Relaxed point defects in SmBi3O6 (Pa-3)

Each is one defect in a periodic cell, named by the atoms that it adds and removes. Nearby atoms may have rearranged, and its site needn't be the most stable one. Unless it was free, the lattice is the bulk crystal's, which may come from another functional.

One interstitial Bi atom (Bi25O48Sm8, charge +2, atomic moments summing to 0.6 μB), loosely relaxed in r2SCAN:
81
Lattice="11.2008 0 0 0 11.2008 0 0 0 11.2008" pbc="T T T"
Bi 2.838 5.139 0.017
Bi 8.415 0.285 0.087
Bi 5.784 2.785 0.276
Bi 0.09 8.413 0.283
O 7.408 4.109 0.949
O 4.166 9.213 1.096
O 1.484 7.021 1.152
Bi 1.442 1.428 1.435
O 1.685 3.605 1.388
O 7.022 1.161 1.483
O 10.021 1.476 1.468
O 6.714 7.198 1.489
O 1.472 10.016 1.464
O 8.971 10.039 1.645
O 3.619 1.391 1.682
O 4.122 4.873 1.754
O 9.816 6.895 2.071
Sm 8.476 2.772 2.67
Bi 5.136 0.02 2.842
Bi 0.279 5.786 2.792
Sm 2.675 8.477 2.768
Sm 8.202 8.304 2.945
Bi 5.767 5.772 2.959
Bi 10.429 10.996 2.974
Sm 3.206 3.217 3.214
O 1.395 1.683 3.616
O 4.401 7.273 3.647
O 10.055 4.146 3.713
O 4.857 1.754 4.125
O 0.965 7.411 4.111
O 6.769 9.966 4.107
O 3.705 10.062 4.14
O 9.209 1.098 4.158
O 7.27 3.645 4.399
O 9.685 9.327 4.438
O 7.025 7.124 4.604
O 1.743 4.128 4.87
Bi 0.014 2.836 5.137
Bi 5.485 8.494 5.293
Bi 8.492 5.286 5.484
Bi 8.216 10.877 5.692
Bi 2.783 0.281 5.787
Bi 5.765 2.96 5.765
Bi 2.96 5.765 5.766
Bi 11.132 8.454 5.897
O 7.19 1.483 6.712
O 9.959 4.09 6.763
O 9.571 7.162 6.781
O 2.052 9.811 6.888
O 1.148 1.484 7.028
O 7.123 4.599 7.029
O 4.603 7.024 7.115
O 1.485 6.715 7.193
O 6.79 9.565 7.155
O 3.642 4.403 7.278
O 4.103 0.968 7.41
O 9.842 10.094 7.383
Sm 8.301 2.936 8.201
Bi 10.876 5.689 8.212
Sm 2.94 8.198 8.299
Bi 0.279 0.085 8.422
Sm 2.763 2.675 8.48
Bi 5.285 5.48 8.493
Sm 8.466 8.46 8.46
Bi 5.899 11.124 8.452
O 10.033 1.638 8.984
O 1.094 4.172 9.222
O 4.44 9.675 9.317
O 7.163 6.782 9.576
O 9.309 4.435 9.675
O 6.881 2.044 9.808
O 10.102 7.362 9.834
O 1.469 1.484 10.035
O 4.098 6.766 9.958
O 1.643 8.971 10.034
O 4.143 3.714 10.056
O 7.374 9.839 10.087
Bi 10.99 2.979 10.439
Bi 5.695 8.212 10.874
Bi 2.98 10.425 10.989
Bi 8.46 5.893 11.123

O in place of one Sm atom (Bi24O49Sm7, charge +1, atomic moments summing to 1.7 μB), loosely relaxed in r2SCAN:
80
Lattice="11.2008 0 0 0 11.2008 0 0 0 11.2008" pbc="T T T"
Bi 8.365 0.486 0.067
Bi 2.833 5.471 0.064
Bi 5.489 2.852 0.196
Bi 11.163 8.497 0.488
O 9.494 1.983 1.174
O 1.921 7.038 1.197
O 9.538 9.917 1.215
O 4.507 5.229 1.38
O 6.884 7.346 1.353
O 4.524 9.45 1.417
O 7.195 4.427 1.47
O 6.864 1.004 1.594
O 2.131 2.739 1.594
O 10.145 7.062 1.906
O 2.301 1.601 2.06
O 1.221 9.757 2.201
Bi 6.067 5.757 2.695
Sm 8.46 8.511 2.711
Bi 5.357 11.121 2.847
Sm 8.052 2.686 2.908
Bi 0.257 5.558 2.935
Sm 2.821 8.322 2.857
Bi 10.92 11.142 2.979
O 6.862 9.897 3.594
O 4.647 6.917 3.739
O 9.676 4.601 3.859
O 7.532 6.785 3.971
O 1.111 7.08 4.121
O 6.551 4.213 4.162
O 9.915 9.586 4.224
O 9.289 1.387 4.33
O 6.46 1.305 4.362
O 4.013 9.694 4.512
O 0.957 0.66 4.601
O 1.33 4.212 4.784
Bi 7.953 0.089 5.393
Bi 8.362 5.386 5.403
Bi 5.52 8.405 5.391
Bi 0.074 2.685 5.578
Bi 2.809 0.367 5.698
Bi 2.707 5.727 5.688
Bi 10.862 8.517 5.907
Bi 5.657 2.75 6.023
O 9.198 7.241 6.435
O 4.137 7.496 6.762
O 7.387 1.642 6.897
O 1.91 10.123 6.928
O 1.597 1.846 6.977
O 10.136 4.037 7.144
O 3.707 4.353 7.124
O 1.414 6.61 7.193
O 6.437 9.599 7.271
O 4.427 1.226 7.376
O 6.665 4.219 7.373
O 9.946 9.7 7.548
Bi 0.33 0.012 8.337
Sm 2.682 8.347 8.27
Bi 11.043 5.495 8.434
Bi 5.223 5.588 8.357
Sm 8.362 3.034 8.466
Sm 8.24 8.421 8.49
Sm 2.991 2.68 8.657
Bi 5.752 11.159 8.681
O 1.208 4.126 9.348
O 7.218 6.448 9.417
O 4.097 9.883 9.439
O 9.921 1.531 9.476
O 1.235 9.71 9.691
O 4.601 4.09 9.825
O 3.461 6.848 9.822
O 1.52 1.273 9.95
O 9.632 4.35 10.012
O 9.716 7.595 10.137
O 7.102 2.252 10.18
O 7.007 9.549 10.199
O 4.234 1.339 10.348
Bi 11.042 2.78 10.797
Bi 2.802 10.953 10.906
Bi 5.488 8.295 11.042
Bi 8.498 6.004 11.121

O in place of one Sm atom (Bi24O49Sm7, charge +3), loosely relaxed in r2SCAN:
80
Lattice="11.2008 0 0 0 11.2008 0 0 0 11.2008" pbc="T T T"
Bi 8.367 0.447 0.013
Bi 2.795 5.201 0.16
Bi 5.752 2.938 0.34
Bi 11.175 8.421 0.341
O 4.388 1.363 0.607
O 7.325 4.191 1.015
O 9.714 1.694 1.08
O 9.696 9.797 1.138
O 4.602 4.679 1.222
O 4.402 9.297 1.253
O 6.923 7.353 1.393
O 1.936 6.472 1.71
O 1.502 10.042 1.7
O 6.847 1.588 1.852
O 0.224 3.912 1.944
O 10.199 7.069 1.971
Bi 5.363 0.181 2.658
Sm 8.673 2.986 2.77
Bi 6.034 5.816 2.751
Sm 2.864 8.431 2.786
Sm 8.462 8.492 2.756
Bi 11.016 11.189 2.791
O 11.149 2.86 2.866
Bi 0.308 5.792 3.103
O 4.515 7.09 3.702
O 7.083 10.273 3.682
O 9.623 4.978 3.85
O 9.316 1.261 4.141
O 1.109 7.395 4.2
O 10.041 9.594 4.177
O 7.052 3.816 4.342
O 7.418 7.024 4.276
O 1.274 0.543 4.399
O 4.549 1.238 4.43
O 3.694 9.713 4.597
O 1.209 4.598 4.74
Bi 0.251 2.726 5.268
Bi 5.467 8.47 5.325
Bi 8.352 11.023 5.356
Bi 8.378 5.511 5.518
Bi 2.962 0.273 5.633
Bi 5.803 2.789 5.796
Bi 2.866 5.895 5.783
Bi 11.114 8.55 5.88
O 7.396 1.515 6.546
O 9.484 7.248 6.5
O 1.868 1.974 6.563
O 4.304 7.449 6.864
O 10.134 3.789 6.959
O 1.978 10.063 6.973
O 3.8 4.429 7.121
O 6.631 9.491 7.174
O 4.226 0.823 7.261
O 1.499 6.681 7.252
O 6.767 4.149 7.474
O 10.045 9.802 7.592
Bi 10.992 5.324 8.247
Sm 8.405 2.787 8.305
Bi 0.418 11.122 8.325
Sm 2.958 2.681 8.438
Sm 2.765 8.302 8.426
Sm 8.412 8.373 8.432
Bi 5.363 5.4 8.482
Bi 5.851 10.927 8.541
O 1.185 3.964 9.052
O 7.333 6.425 9.416
O 4.242 9.774 9.476
O 9.828 1.216 9.556
O 1.207 9.66 9.742
O 4.681 3.713 9.788
O 9.59 4.213 9.827
O 1.747 1.308 9.977
O 7.092 9.597 10.002
O 7.095 2.044 10.132
O 9.828 7.551 10.077
O 3.426 6.865 10.211
Bi 11.105 2.641 10.724
Bi 5.526 8.249 10.943
Bi 8.578 5.859 11.046
Bi 2.819 10.896 11.124

O in place of one Sm atom (Bi24O49Sm7, charge -1), loosely relaxed in r2SCAN:
80
Lattice="11.2008 0 0 0 11.2008 0 0 0 11.2008" pbc="T T T"
Bi 8.37 0.337 0.004
Bi 8.544 5.865 0.011
Bi 2.778 5.433 0.117
Bi 2.962 10.781 0.13
Bi 5.72 2.909 0.352
Bi 11.162 8.433 0.353
O 4.402 0.99 0.91
O 9.771 1.775 0.853
O 4.656 5.659 1.032
O 0.627 3.641 1.133
O 7.443 4.231 1.143
O 4.296 9.233 1.122
O 1.806 7.018 1.209
O 9.482 9.872 1.163
O 6.983 7.424 1.466
O 7.187 1.235 1.71
O 10.109 7.075 1.936
O 1.692 10.175 1.861
O 10.989 3.483 2.283
Bi 5.59 0.016 2.63
Sm 8.663 2.966 2.694
Bi 6.027 5.876 2.697
Sm 2.855 8.396 2.811
Sm 8.551 8.514 2.831
Bi 11.049 0.091 2.856
Bi 0.282 5.682 3.037
O 4.557 7.117 3.7
O 9.332 1.228 4.048
O 9.655 4.938 3.993
O 7.254 10.15 3.994
O 10.256 9.646 4.144
O 4.99 1.332 4.157
O 7.112 3.644 4.307
O 1.234 7.41 4.265
O 1.125 0.868 4.393
O 7.476 7.08 4.357
O 3.812 9.711 4.522
O 1.326 4.382 4.937
Bi 5.519 8.458 5.319
Bi 0.135 2.723 5.483
Bi 8.518 11.029 5.471
Bi 2.922 0.256 5.605
Bi 8.337 5.471 5.589
Bi 5.819 2.696 5.665
Bi 2.806 5.806 5.741
Bi 0.054 8.394 5.884
O 7.391 1.491 6.556
O 1.72 9.867 6.738
O 9.467 7.018 6.801
O 4.331 7.386 6.834
O 1.446 1.93 6.943
O 9.976 3.968 7.089
O 1.406 6.727 7.129
O 3.575 4.421 7.243
O 6.717 9.485 7.206
O 6.687 4.174 7.438
O 4.12 0.828 7.649
O 9.953 9.802 7.7
Sm 8.264 2.841 8.329
Bi 10.887 5.49 8.349
Sm 2.789 8.33 8.324
Bi 0.401 10.99 8.37
Sm 2.878 2.62 8.532
Bi 5.208 5.377 8.473
Sm 8.408 8.326 8.501
Bi 5.845 10.929 8.567
O 9.895 1.332 9.311
O 1.064 4.013 9.335
O 4.365 9.612 9.4
O 7.283 6.429 9.561
O 1.17 9.412 9.663
O 4.544 3.753 9.81
O 3.353 6.757 9.803
O 9.552 4.199 9.939
O 9.995 7.406 10.024
O 6.998 2.048 10.082
O 1.546 1.422 10.23
O 7.106 9.481 10.178
Bi 11.05 2.659 10.553
Bi 5.538 8.101 10.9

O in place of one Sm atom (Bi24O49Sm7, charge -3), loosely relaxed in r2SCAN:
80
Lattice="11.2008 0 0 0 11.2008 0 0 0 11.2008" pbc="T T T"
Bi 0.046 8.359 0.198
Bi 5.77 2.846 0.343
O 4.511 1.006 0.612
O 4.683 5.99 0.881
O 9.585 9.623 0.866
O 7.484 4.299 1.105
O 9.853 1.626 1.227
O 4.152 9.003 1.16
O 10.66 4.187 1.516
O 1.708 6.452 1.454
O 6.871 7.439 1.474
O 1.291 9.72 1.941
O 6.866 1.683 1.965
O 10.126 7.028 2.006
Bi 5.529 0.125 2.621
Sm 8.683 3.046 2.714
Bi 6.068 5.775 2.737
Sm 8.515 8.459 2.734
Bi 0.259 5.63 2.836
Sm 2.779 8.2 2.759
Bi 11.043 11.091 2.808
O 7.271 10.274 3.653
O 4.453 6.864 3.819
O 1.564 4.379 3.908
O 1.268 0.747 4.122
O 9.896 4.753 4.095
O 7.542 6.862 4.117
O 1.043 7.123 4.151
O 10.028 9.589 4.183
O 4.836 1.223 4.266
O 9.391 1.402 4.305
O 7.208 3.891 4.313
O 3.637 9.517 4.512
Bi 5.33 8.378 5.284
Bi 0.167 2.863 5.366
Bi 8.453 11.013 5.373
Bi 8.361 5.321 5.522
Bi 2.862 0.231 5.551
Bi 2.589 5.76 5.621
Bi 5.682 2.62 5.876
Bi 11.155 8.499 5.916
O 9.558 7.181 6.543
O 1.294 4.308 6.69
O 7.296 1.31 6.754
O 4.048 4.371 6.758
O 4.164 7.474 6.794
O 1.237 1.621 6.86
O 9.875 3.615 6.908
O 1.809 10.013 7.004
O 6.513 9.387 7.141
O 4.295 1.417 7.206
O 1.333 6.93 7.245
O 9.992 9.839 7.341
O 6.796 4.047 7.562
Bi 11.135 5.369 8.09
Sm 2.73 2.886 8.175
Bi 5.337 5.39 8.294
Sm 8.372 2.663 8.366
Sm 8.472 8.346 8.368
Sm 2.749 8.389 8.359
Bi 5.932 11 8.438
Bi 0.43 11.171 8.378
O 4.185 9.938 9.441
O 1.307 4.403 9.483
O 7.31 6.424 9.459
O 4.391 3.984 9.64
O 7.595 10.049 9.635
O 9.727 1.143 9.689
O 2.078 1.227 9.684
O 9.995 7.429 9.816
O 1.13 9.517 9.751
O 9.498 4.056 9.945
O 3.242 6.857 9.982
O 6.971 1.922 10.097
Bi 10.967 2.799 10.975
Bi 2.966 10.904 11.012
Bi 8.64 5.801 11.054
Bi 5.303 7.796 11.093
Bi 8.409 0.244 11.185
Bi 2.865 5.155 11.153

O in place of one Sm atom (Bi24O49Sm7, charge +2, atomic moments summing to 0.8 μB), relaxed in r2SCAN:
80
Lattice="11.2008 0 0 0 11.2008 0 0 0 11.2008" pbc="T T T"
Bi 8.379 0.334 0.01
Bi 2.878 5.484 0.113
Bi 5.506 2.825 0.187
Bi 11.17 8.46 0.47
O 9.722 1.965 1.076
O 9.541 9.862 1.172
O 1.411 3.048 1.283
O 1.938 6.984 1.288
O 7.228 4.427 1.439
O 4.55 5.161 1.389
O 6.909 7.323 1.352
O 4.506 9.435 1.402
O 7.034 0.933 1.613
O 1.81 1.947 1.798
O 10.15 7.046 1.905
O 1.291 9.797 2.182
Bi 6.092 5.744 2.699
Sm 8.497 8.493 2.737
Sm 8.123 2.706 2.873
Sm 2.845 8.335 2.891
Bi 5.428 11.122 2.853
Bi 0.282 5.562 2.974
Bi 10.979 11.157 2.96
O 6.905 9.885 3.633
O 4.664 6.898 3.731
O 9.678 4.581 3.86
O 7.549 6.765 3.976
O 6.612 4.167 4.126
O 1.079 7.126 4.182
O 9.959 9.586 4.215
O 6.481 1.308 4.336
O 9.305 1.407 4.307
O 4.067 9.713 4.516
O 0.956 0.695 4.598
O 1.303 4.236 4.83
Bi 7.998 0.103 5.375
Bi 8.39 5.374 5.412
Bi 5.537 8.392 5.408
Bi 0.075 2.675 5.595
Bi 2.814 0.368 5.702
Bi 2.691 5.725 5.758
Bi 10.923 8.489 5.864
Bi 5.665 2.754 5.975
O 9.251 7.23 6.437
O 4.134 7.501 6.782
O 7.374 1.662 6.86
O 1.934 10.081 6.915
O 1.609 1.85 6.985
O 10.105 4.058 7.188
O 3.65 4.38 7.222
O 6.638 4.231 7.34
O 1.41 6.582 7.294
O 6.445 9.583 7.293
O 4.4 1.231 7.364
O 9.98 9.702 7.563
Sm 2.717 8.353 8.32
Bi 0.329 11.142 8.293
Bi 5.239 5.59 8.383
Sm 8.296 3.044 8.452
Bi 10.994 5.502 8.484
Sm 8.278 8.42 8.463
Sm 2.996 2.664 8.67
Bi 5.732 11.169 8.664
O 9.884 1.471 9.346
O 7.258 6.456 9.411
O 1.115 4.047 9.466
O 4.12 9.875 9.502
O 1.257 9.725 9.714
O 4.648 4.06 9.829
O 3.57 6.909 9.922
O 1.409 1.314 10.059
O 7.082 2.166 10.15
O 9.62 4.282 10.091
O 9.747 7.598 10.123
O 7.097 9.663 10.227
O 4.165 1.345 10.353
Bi 10.996 2.677 10.668
Bi 5.506 8.348 11.02
Bi 2.783 10.95 10.992
Bi 8.478 6.021 11.164

O in place of one Sm atom (Bi24O49Sm7, charge -2, atomic moments summing to 0.9 μB), loosely relaxed in r2SCAN:
80
Lattice="11.2008 0 0 0 11.2008 0 0 0 11.2008" pbc="T T T"
Bi 0.038 8.367 0.203
Bi 5.771 2.839 0.357
O 4.515 0.982 0.629
O 4.663 6.003 0.901
O 9.616 9.666 0.926
O 7.454 4.293 1.132
O 9.829 1.619 1.245
O 4.139 9.015 1.162
O 10.644 4.176 1.536
O 1.696 6.466 1.452
O 6.861 7.437 1.487
O 1.286 9.733 1.913
O 6.834 1.684 1.997
O 10.115 7.037 1.993
Bi 5.497 0.116 2.63
Sm 8.665 3.043 2.731
Bi 6.036 5.799 2.732
Sm 8.502 8.462 2.749
Bi 0.244 5.64 2.83
Sm 2.762 8.222 2.76
Bi 11.05 11.091 2.791
O 7.262 10.285 3.677
O 4.444 6.924 3.811
O 1.543 4.393 3.916
O 1.328 0.722 4.119
O 9.867 4.766 4.096
O 7.523 6.865 4.14
O 1.039 7.129 4.149
O 10.051 9.603 4.149
O 4.75 1.23 4.275
O 9.404 1.395 4.296
O 7.182 3.845 4.379
O 3.627 9.575 4.546
Bi 5.331 8.398 5.297
Bi 0.168 2.889 5.356
Bi 8.471 11.019 5.373
Bi 8.363 5.356 5.532
Bi 2.878 0.271 5.562
Bi 2.596 5.763 5.61
Bi 5.739 2.651 5.836
Bi 11.172 8.5 5.902
O 9.561 7.195 6.495
O 7.311 1.303 6.739
O 1.3 4.317 6.693
O 4.074 4.332 6.716
O 1.299 1.619 6.776
O 4.164 7.461 6.784
O 9.91 3.609 6.939
O 1.911 10.086 7.005
O 4.2 1.29 7.088
O 1.327 6.946 7.229
O 6.526 9.345 7.174
O 10.035 9.814 7.362
O 6.789 4.007 7.552
Bi 11.135 5.357 8.092
Sm 2.725 2.911 8.161
Bi 5.352 5.383 8.279
Sm 8.382 2.644 8.374
Sm 8.487 8.342 8.361
Sm 2.758 8.387 8.351
Bi 0.452 11.184 8.375
Bi 5.948 10.952 8.456
O 7.305 6.391 9.436
O 1.305 4.381 9.471
O 4.221 9.894 9.468
O 2.109 1.218 9.645
O 4.379 3.99 9.617
O 7.585 10.038 9.646
O 9.739 1.119 9.704
O 1.117 9.523 9.712
O 9.956 7.44 9.858
O 9.501 4.043 9.96
O 3.254 6.864 9.979
O 6.983 1.918 10.115
Bi 10.962 2.794 10.996
Bi 2.973 10.897 11.006
Bi 2.865 5.161 11.148
Bi 8.619 5.792 11.053
Bi 5.286 7.807 11.092
Bi 8.404 0.251 11.199

O in place of one Sm atom (Bi24O49Sm7, charge -4, atomic moments summing to 0.9 μB), loosely relaxed in r2SCAN:
80
Lattice="11.2008 0 0 0 11.2008 0 0 0 11.2008" pbc="T T T"
Bi 8.362 0.223 0.011
Bi 0.025 8.366 0.24
Bi 5.743 2.85 0.34
O 4.5 1.002 0.618
O 4.703 6.011 0.866
O 9.565 9.668 0.894
O 7.45 4.306 1.118
O 9.792 1.59 1.222
O 4.185 9.019 1.159
O 1.745 6.583 1.331
O 10.529 4.158 1.433
O 6.884 7.442 1.468
O 10.103 7.09 1.933
O 6.837 1.69 1.963
O 1.296 9.73 1.965
Bi 5.498 0.131 2.63
Sm 8.659 3.041 2.716
Bi 6.064 5.767 2.733
Sm 8.512 8.473 2.735
Bi 0.284 5.621 2.812
Sm 2.784 8.214 2.761
Bi 11.044 11.107 2.819
O 7.251 10.298 3.677
O 4.444 6.85 3.833
O 1.276 0.775 4.127
O 1.675 4.3 4.057
O 9.865 4.705 4.129
O 7.566 6.844 4.096
O 4.792 1.278 4.234
O 1.137 7.166 4.193
O 10.05 9.598 4.158
O 9.372 1.397 4.286
O 7.158 3.904 4.296
O 3.702 9.547 4.485
Bi 5.35 8.372 5.28
Bi 0.212 2.887 5.371
Bi 8.468 11.011 5.372
Bi 2.869 0.253 5.548
Bi 8.354 5.31 5.523
Bi 2.586 5.731 5.601
Bi 5.678 2.63 5.874
Bi 11.165 8.466 5.926
O 9.525 7.173 6.527
O 7.318 1.293 6.732
O 1.29 4.326 6.745
O 4.08 4.339 6.731
O 1.305 1.632 6.839
O 4.18 7.529 6.809
O 9.893 3.613 6.953
O 1.794 10.012 6.974
O 6.548 9.397 7.125
O 4.315 1.409 7.218
O 1.273 6.959 7.275
O 10.012 9.809 7.398
O 6.787 4.009 7.57
Bi 11.115 5.349 8.127
Sm 2.754 2.891 8.184
Bi 5.348 5.392 8.283
Sm 2.735 8.385 8.346
Sm 8.375 2.631 8.358
Sm 8.478 8.326 8.38
Bi 5.939 10.983 8.444
Bi 0.439 11.163 8.364
O 4.191 9.933 9.433
O 1.308 4.41 9.511
O 7.307 6.399 9.455
O 4.398 3.997 9.623
O 9.675 1.087 9.699
O 2.138 1.214 9.655
O 1.15 9.552 9.732
O 7.547 9.985 9.67
O 9.99 7.415 9.848
O 9.472 4.026 9.935
O 3.294 6.844 9.925
O 6.94 1.93 10.091
Bi 10.919 2.78 10.984
Bi 2.968 10.891 10.999
Bi 8.639 5.778 11.071
Bi 5.329 7.813 11.08
Bi 2.865 5.198 11.153

O in place of one Bi atom (Bi23O49Sm8, charge +1), loosely relaxed in r2SCAN:
80
Lattice="11.2008 0 0 0 11.2008 0 0 0 11.2008" pbc="T T T"
Bi 5.613 2.84 0.361
Bi 11.06 8.413 0.359
O 7.239 4.149 1.007
O 4.076 9.295 1.04
O 0.554 2.424 1.123
O 9.474 9.787 1.071
O 3.714 1.007 1.254
O 1.762 6.792 1.324
O 1.138 3.717 1.372
O 6.57 7.511 1.475
O 1.498 10.111 1.542
O 4.126 4.159 1.64
O 6.688 1.553 1.987
O 10.578 2.267 1.972
O 10.008 7.095 1.964
Bi 5.307 0.092 2.768
Sm 2.699 2.586 2.751
Sm 8.32 2.981 2.823
Bi 5.892 5.748 2.751
Bi 0.269 5.755 2.833
Sm 2.764 8.336 2.793
Sm 8.371 8.493 2.751
Bi 10.866 0.076 2.856
O 4.296 6.889 3.746
O 1.31 1.007 4.005
O 9.206 1.174 4.01
O 9.68 4.657 3.996
O 7.047 10.153 3.991
O 4.408 1.558 4.054
O 7.414 6.846 4.129
O 1.159 7.275 4.135
O 6.884 3.961 4.286
O 9.942 9.55 4.252
O 3.842 9.7 4.508
O 1.762 3.973 4.557
Bi 5.473 8.45 5.311
Bi 0.149 2.775 5.36
Bi 8.349 5.418 5.475
Bi 8.395 10.935 5.465
Bi 2.853 0.291 5.699
Bi 2.778 5.907 5.685
Bi 5.621 2.797 5.925
Bi 11.142 8.445 5.932
O 9.464 7.177 6.544
O 7.223 1.411 6.648
O 4.194 7.476 6.806
O 1.382 1.842 6.89
O 3.808 4.37 6.957
O 1.876 9.978 7.023
O 10.289 3.816 7.086
O 6.662 9.474 7.058
O 1.406 6.803 7.224
O 4.306 1.299 7.29
O 6.698 4.018 7.515
O 10.173 9.725 7.582
Bi 5.918 0.033 8.361
Sm 8.474 2.761 8.359
Bi 5.297 5.448 8.369
Bi 10.959 5.426 8.431
Sm 2.774 8.359 8.376
Sm 8.439 8.43 8.372
Sm 2.804 2.795 8.465
Bi 0.414 11.163 8.478
O 9.671 0.941 9.312
O 1.485 4.493 9.336
O 7.065 6.715 9.517
O 9.191 4.467 9.639
O 4.189 10.016 9.582
O 6.94 1.687 9.817
O 4.469 4.026 9.785
O 2.237 1.083 9.925
O 1.306 9.606 9.922
O 7.496 9.976 9.851
O 9.861 7.428 9.967
O 3.841 6.996 10.114
Bi 5.503 8.344 10.832
Bi 8.426 0.35 10.931
Bi 8.417 5.9 10.993
Bi 2.78 5.255 11.154
Bi 2.821 10.74 11.179

O in place of one Bi atom (Bi23O49Sm8, charge +3), loosely relaxed in r2SCAN:
80
Lattice="11.2008 0 0 0 11.2008 0 0 0 11.2008" pbc="T T T"
Bi 2.56 5.291 0.059
Bi 2.763 10.667 0.125
Bi 5.665 2.79 0.171
Bi 10.946 8.424 0.428
O 7.143 4.078 1.057
O 9.203 9.779 1.118
O 3.986 9.193 1.179
O 9.807 1.388 1.278
O 1.623 6.866 1.372
O 3.66 0.828 1.483
O 7.043 1.061 1.501
O 1.057 4.225 1.457
O 4.032 4.475 1.554
O 6.4 7.311 1.594
O 1.383 10.062 1.634
O 10.031 7.005 2.001
Sm 2.671 2.705 2.439
Sm 8.43 2.816 2.618
Bi 10.761 0.078 2.757
Bi 0.34 5.647 2.809
Bi 5.698 5.639 2.787
Bi 5.242 0.001 2.867
Sm 8.255 8.336 2.895
Sm 2.71 8.369 2.91
O 1.036 1.492 3.536
O 9.903 4.498 3.525
O 4.591 1.765 3.938
O 4.195 6.873 3.863
O 9.244 1.156 4.119
O 0.986 7.162 4.128
O 7.009 10.044 4.052
O 1.538 4.307 4.249
O 7.309 6.738 4.291
O 7.19 3.628 4.372
O 9.695 9.347 4.439
O 3.998 9.763 4.357
Bi 0.145 2.872 5.188
Bi 5.475 8.418 5.345
Bi 8.432 5.263 5.464
Bi 8.394 10.874 5.461
Bi 2.803 0.414 5.792
Bi 5.741 2.817 5.828
Bi 2.733 5.963 5.786
Bi 10.999 8.358 6.027
O 1.573 2.069 6.649
O 9.35 7.165 6.742
O 4.045 7.57 6.785
O 7.138 1.441 6.872
O 3.868 4.447 6.953
O 10.208 3.83 7.089
O 1.875 10.137 7.091
O 7.032 4.384 7.177
O 6.547 9.493 7.237
O 4.188 1.112 7.271
O 1.309 6.885 7.325
O 10.15 9.735 7.662
Bi 5.446 5.554 8.318
Bi 5.925 0.045 8.394
Sm 8.519 2.801 8.394
Bi 10.903 5.426 8.448
Sm 2.73 8.419 8.424
Sm 2.918 2.939 8.467
Sm 8.369 8.438 8.509
Bi 0.279 11.165 8.523
O 1.455 4.469 9.185
O 9.641 0.85 9.532
O 4.943 3.869 9.535
O 7.038 6.747 9.605
O 9.134 4.469 9.724
O 4.104 10.046 9.725
O 1.174 9.735 9.937
O 3.882 7.068 10.038
O 7.439 10.093 9.978
O 7.146 1.803 10.051
O 9.782 7.43 10.081
O 2.06 1.375 10.35
O 2.742 2.507 10.894
Bi 5.424 8.315 10.933
Bi 8.354 5.859 11.086
Bi 8.421 0.343 11.18

O in place of one Bi atom (Bi23O49Sm8, charge -1), loosely relaxed in r2SCAN:
80
Lattice="11.2008 0 0 0 11.2008 0 0 0 11.2008" pbc="T T T"
Bi 5.576 2.835 0.191
Bi 2.562 5.134 0.158
Bi 2.775 10.677 0.151
Bi 10.977 8.368 0.406
O 7.195 4.103 0.939
O 9.345 9.682 1.035
O 4.059 9.249 1.149
O 9.855 1.561 1.448
O 1.8 6.838 1.411
O 3.633 0.921 1.472
O 1.247 4.079 1.513
O 6.484 7.354 1.507
O 4.106 4.364 1.576
O 1.415 10.078 1.673
O 6.703 1.411 1.867
O 9.96 7.012 1.902
Sm 2.682 2.745 2.702
Sm 8.348 2.785 2.674
Bi 5.264 0.149 2.849
Bi 10.747 0.147 2.75
Bi 5.818 5.682 2.763
Sm 8.312 8.385 2.804
Bi 0.314 5.668 2.867
Sm 2.743 8.348 2.897
O 1.067 1.416 3.641
O 4.263 6.853 3.79
O 9.722 4.378 3.858
O 7.038 10.111 3.992
O 4.488 1.754 4.064
O 7.431 6.697 4.109
O 9.236 1.174 4.204
O 1.167 7.345 4.253
O 6.977 3.742 4.381
O 9.727 9.314 4.399
O 1.699 4.108 4.56
O 3.895 9.711 4.585
Bi 0.077 2.808 5.271
Bi 8.403 5.226 5.42
Bi 5.467 8.438 5.351
Bi 8.389 10.842 5.486
Bi 2.729 5.982 5.733
Bi 2.769 0.348 5.778
Bi 5.677 2.824 5.916
Bi 11.091 8.417 5.95
O 9.457 7.165 6.616
O 7.167 1.38 6.787
O 1.335 1.826 6.844
O 4.107 7.587 6.815
O 3.836 4.439 6.935
O 10.134 3.843 7.043
O 6.594 9.463 7.088
O 1.911 10.086 7.114
O 4.121 1.16 7.25
O 6.886 4.238 7.336
O 1.368 6.851 7.308
O 10.151 9.803 7.646
Bi 5.385 5.59 8.339
Bi 5.94 0.007 8.386
Sm 8.433 2.783 8.39
Sm 2.837 2.937 8.377
Bi 10.864 5.426 8.406
Sm 2.743 8.403 8.442
Sm 8.424 8.421 8.408
Bi 0.315 0.011 8.519
O 1.331 4.386 9.174
O 9.627 0.971 9.364
O 7.066 6.752 9.545
O 4.75 4.038 9.63
O 9.166 4.461 9.701
O 7.425 10.022 9.719
O 4.145 10.102 9.706
O 6.893 1.79 9.852
O 4.005 7.13 9.959
O 9.817 7.443 9.999
O 1.246 9.709 9.973
O 2.041 1.303 10.311
O 2.923 2.401 10.616
Bi 5.486 8.394 10.862
Bi 8.416 0.358 11.052
Bi 8.36 5.868 11.06
